Relaxed point defects in ZnGeAs2 (I-42d)

Each is one defect in a periodic cell, named by the atoms that it adds and removes. Nearby atoms may have rearranged, and its site needn't be the most stable one. Unless it was free, the lattice is the bulk crystal's, which may come from another functional.

One Zn vacancy (As32Ge16Zn15), relaxed in r2SCAN+rVV10:
63
Lattice="-11.3021 0 0 0 -11.3021 0 16.9532 16.9532 11.1533" pbc="T T T"
Ge -8.525 -8.51 0.026
Ge -2.777 -2.792 0.026
Zn -5.651 0 0.003
As -1.307 -1.247 1.212
As 1.307 1.247 1.212
As -7.077 -7.07 1.389
As -1.411 -7.082 1.386
As -4.225 -4.232 1.389
As 1.411 -4.22 1.386
As -7.076 -1.409 1.4
As -4.226 1.409 1.4
Zn -0.052 -2.742 2.698
Ge -2.787 -0.051 2.745
Ge 2.787 0.051 2.745
Zn 0.052 2.742 2.698
Ge -2.813 -5.652 2.783
Ge 2.813 -5.65 2.783
Zn -5.654 -2.825 2.784
Zn -5.648 2.825 2.784
As -1.397 -4.211 4.158
As 4.235 -4.244 4.182
As -4.233 -1.418 4.18
As 1.41 -1.408 4.152
As -1.41 1.408 4.152
As 4.233 1.418 4.18
As -4.235 4.244 4.182
As 1.397 4.211 4.158
Zn 2.812 -2.82 5.568
Ge 0 0 5.559
Ge 5.651 0 5.575
Zn -2.812 2.82 5.568
Zn 2.831 2.84 5.581
Ge 0 5.651 5.576
Ge 5.651 5.651 5.589
Zn 8.471 8.462 5.581
As 1.408 1.417 6.966
As 7.068 1.419 6.969
As 4.243 4.242 6.996
As 9.861 4.254 6.992
As 1.441 7.049 6.992
As 7.059 7.06 6.996
As 4.234 9.883 6.969
As 9.894 9.885 6.966
Ge 11.303 2.838 8.366
Ge 5.701 2.865 8.403
Ge 5.601 8.437 8.403
Ge 11.301 8.464 8.366
Zn 2.826 11.304 8.364
Zn 8.476 11.3 8.364
Zn 8.392 5.598 8.452
Zn 2.91 5.704 8.452
As 7.06 9.878 9.748
As 4.242 12.727 9.748
As 12.733 4.24 9.762
As 9.871 7.062 9.762
As 12.721 9.877 9.76
As 9.883 12.728 9.76
As 6.897 4.344 9.938
As 4.405 6.958 9.938
Ge 14.162 8.429 11.122
Zn 5.651 11.302 11.146
Ge 8.443 14.175 11.122
Zn 11.302 11.302 11.151
